Relaxed surfaces of Zr3Co8Ga (R3m)

Miller indices refer to the conventional cell with roughly a = 4.8 Å, c = 23.7 Å. A slab's termination, or an adsorbate's site, needn't be the most stable one. Unless it was free, the lattice is the bulk crystal's, which may come from another functional.

A (0001) slab (16 Co, 2 Ga and 6 Zr atoms, net moment 19.6 μB), relaxed in r2SCAN with the first 8 atoms held:
24
Lattice="4.8562 0 0 -2.4281 4.2056 0 0 0 29.283" pbc="T T F"
Co 0 0 11.868
Zr 0 2.804 12.514
Co 1.207 0.697 13.85
Co 3.649 0.697 13.85
Co 2.428 2.812 13.85
Ga 0 2.804 15.433
Co 2.428 1.402 15.84
Zr 0 0 16.224
Ga 0 0 7.638
Co 0 2.804 7.931
Zr 2.428 1.402 8.243
Co 0 1.409 9.87
Co -1.208 3.501 9.87
Co 1.208 3.501 9.87
Zr 2.428 1.402 11.308
Co 2.428 0 17.808
Co -1.214 2.103 17.808
Co 1.214 2.103 17.808
Zr 0 0 19.281
Co 0 2.804 19.779
Zr 2.428 1.402 20.579
Co 0 1.405 21.773
Co -1.211 3.503 21.773
Co 1.211 3.503 21.773

A (10-11) slab (24 Co, 3 Ga and 9 Zr atoms, net moment 30.1 μB), relaxed in r2SCAN with the first 12 atoms held:
36
Lattice="4.8562 0 0 -2.4281 8.0557 0 0 0 26.6226" pbc="T T F"
Co 0 0.118 11.641
Zr 2.428 3.731 12.427
Co 0 2.297 12.679
Co -1.207 6.337 12.682
Co 1.207 6.337 12.682
Zr 2.428 0.74 12.955
Co 0 4.506 13.713
Ga 0 0.205 14.473
Co 0 6.701 14.741
Co 1.215 2.663 14.751
Co 3.641 2.663 14.751
Zr 2.428 5.387 14.981
Co 0 7.45 7.781
Zr 0 3.071 8.199
Co -1.219 5.55 8.515
Co 1.219 5.55 8.515
Co 2.428 1.514 8.56
Zr 2.428 8.033 8.889
Co 2.428 3.717 9.435
Ga 0 7.525 10.431
Co 1.191 1.962 10.584
Co 3.665 1.962 10.584
Co 2.428 5.922 10.621
Zr 0 4.629 10.828
Co 2.428 0.829 15.758
Zr 0 4.472 16.586
Co 2.428 3.016 16.822
Co -1.207 7.055 16.858
Co 1.207 7.055 16.858
Zr 0 1.464 17.08
Co 2.428 5.319 18.008
Ga 2.428 0.97 18.595
Co 1.164 3.446 18.742
Co 3.692 3.446 18.742
Co 2.428 7.614 18.834
Zr 0 6.21 19.082

A (01-12) slab (24 Co, 3 Ga and 9 Zr atoms, net moment 30.6 μB), relaxed in r2SCAN with the first 12 atoms held:
36
Lattice="4.8562 0 0 0 8.4137 0 0 0 25.4436" pbc="T T F"
Co 0 1.511 11.469
Co 1.207 3.613 11.472
Co 3.649 3.613 11.472
Co 2.428 5.724 11.471
Co 1.215 7.81 11.465
Co 3.641 7.81 11.465
Zr 0 5.619 12.92
Zr 2.428 1.654 13.006
Co 0 2.916 13.443
Co 2.428 7.11 13.446
Zr 0 0.069 13.932
Ga 2.428 4.406 13.978
Co 1.241 0.81 7.572
Co 3.615 0.81 7.572
Co 2.428 2.917 7.553
Co 1.216 5.079 7.573
Co 3.64 5.079 7.573
Co 0 7.103 7.641
Zr 0 3.053 8.806
Zr 2.428 6.995 8.984
Co 0 0.097 9.53
Co 2.428 4.27 9.523
Zr 2.428 1.506 9.959
Ga 0 5.731 10.059
Co 1.214 2.192 15.427
Co 3.642 2.192 15.427
Co 0 4.305 15.385
Co 2.428 0.117 15.5
Co 1.233 6.415 15.481
Co 3.624 6.415 15.481
Zr 2.428 4.162 16.84
Zr 0 0.314 16.962
Co 0 5.662 17.395
Co 2.428 1.531 17.454
Ga 0 3.03 17.764
Zr 2.428 7.04 17.825

A (1 0 -1 10) slab (40 Co, 5 Ga and 15 Zr atoms, net moment 50.1 μB), relaxed in r2SCAN with the first 17 atoms held:
60
Lattice="4.8562 0 0 0 16.1076 0 0 0 25.3692" pbc="T T F"
Zr 0 2.938 10.961
Co 2.428 15.429 11.642
Co 0 7.375 11.656
Ga 2.428 3.768 12.34
Zr 0 11.754 12.46
Co 1.207 1.162 12.684
Co 3.649 1.162 12.684
Co 0 5.189 12.676
Co 1.215 9.207 12.692
Co 3.641 9.207 12.692
Co 2.428 13.239 12.681
Zr 0 14.778 12.809
Zr 2.428 6.598 13.032
Co 0 2.981 13.714
Co 2.428 11.035 13.727
Ga 0 7.428 14.411
Zr 2.428 15.414 14.531
Co 2.428 8.031 7.872
Zr 0 4.327 8.237
Ga 2.428 12.585 8.388
Co 2.428 5.835 8.49
Co 1.246 10.092 8.576
Co 3.61 10.092 8.576
Co 0 13.965 8.58
Co 1.191 1.864 8.673
Co 3.665 1.864 8.673
Zr 0 7.408 8.672
Zr 2.428 15.412 8.91
Co 2.428 3.712 9.528
Co 0 11.822 9.519
Ga 0 0.082 10.271
Zr 2.428 8.062 10.396
Co 1.195 5.509 10.584
Co 3.661 5.509 10.584
Co 0 9.554 10.564
Co 1.226 13.643 10.603
Co 3.63 13.643 10.603
Co 2.428 1.512 10.659
Zr 2.428 11.079 10.8
Co 0 0.786 14.77
Zr 2.428 2.394 14.845
Co 1.204 4.895 14.805
Co 3.653 4.895 14.805
Co 2.428 8.887 14.762
Co 1.221 12.851 14.775
Co 3.636 12.851 14.775
Zr 0 10.243 15.069
Co 2.428 6.724 15.91
Co 0 14.584 15.914
Ga 2.428 10.966 16.51
Zr 0 3 16.648
Co 1.25 0.336 16.731
Co 3.606 0.336 16.731
Co 0 12.317 16.742
Co 1.176 8.63 16.843
Co 3.68 8.63 16.843
Co 2.428 4.576 16.87
Zr 0 6.163 17.022
Zr 2.428 13.765 17.064
Co 2.428 2.351 17.388
